Relaxed structures: Ag9In4 with Au on 7 of 36 Ag sites and Pb on 3 of 16 In sites

The cell and atoms relaxed within their starting symmetry. The learned potential PET-MAD chose the sites of any additives.

The crystal (Ag29Au7In13Pb3), relaxed in r2SCAN:
52
Lattice="10.0546 0.0413 0.0049 0.0415 9.9786 -0.0099 0.0048 -0.0099 10.0204" pbc="T T T"
Ag 3.633 9.987 -0.005
Ag 6.538 9.982 0.002
In 2.971 3.254 0.336
In 7.109 6.866 0.365
Ag 1.076 1.054 1.02
Ag 9.101 8.992 1.001
Ag 5.063 4.966 1.476
Ag 5.283 2.008 1.629
Au 4.811 7.991 1.592
Ag 8.242 1.686 1.742
Ag 1.837 8.301 1.697
Au 8.136 4.698 1.768
Au 1.909 5.321 1.866
In 3.291 0.361 2.929
In 6.814 9.543 2.905
Pb 9.765 6.951 3.134
Pb 0.271 3.11 3.189
Ag 6.623 6.61 3.391
Ag 0.041 0.022 3.538
Ag 3.505 3.43 3.451
In 6.506 3.614 3.743
In 3.689 6.439 3.715
Au 7.902 1.332 4.78
Au 2.137 8.537 4.813
Ag 4.983 1.454 4.988
Ag 1.534 5.027 5.05
Ag 5.138 8.6 5.118
Ag 8.611 5.25 5.176
Ag 2.058 1.584 5.257
Ag 8.026 8.302 5.351
In 6.142 6.142 6.19
In 3.697 3.687 6.409
Ag 0.062 9.9 6.416
Ag 6.643 3.33 6.639
Pb 9.672 2.981 6.698
Ag 3.353 6.714 6.716
In 0.384 7.011 6.758
In 6.725 0.366 7.143
In 3.394 9.716 7.113
Au 1.69 4.782 8.076
Ag 8.235 5.37 8.096
Ag 1.771 1.741 8.279
Ag 5.414 7.976 8.316
Ag 8.378 8.286 8.271
Au 4.762 2.051 8.483
Ag 5.153 5.04 8.644
Ag 1.148 8.915 8.923
Ag 9.054 1.032 8.979
In 7.13 3.134 9.597
In 3.074 6.764 9.665
Ag 10.069 3.585 10.005
Ag 0.062 6.404 9.952
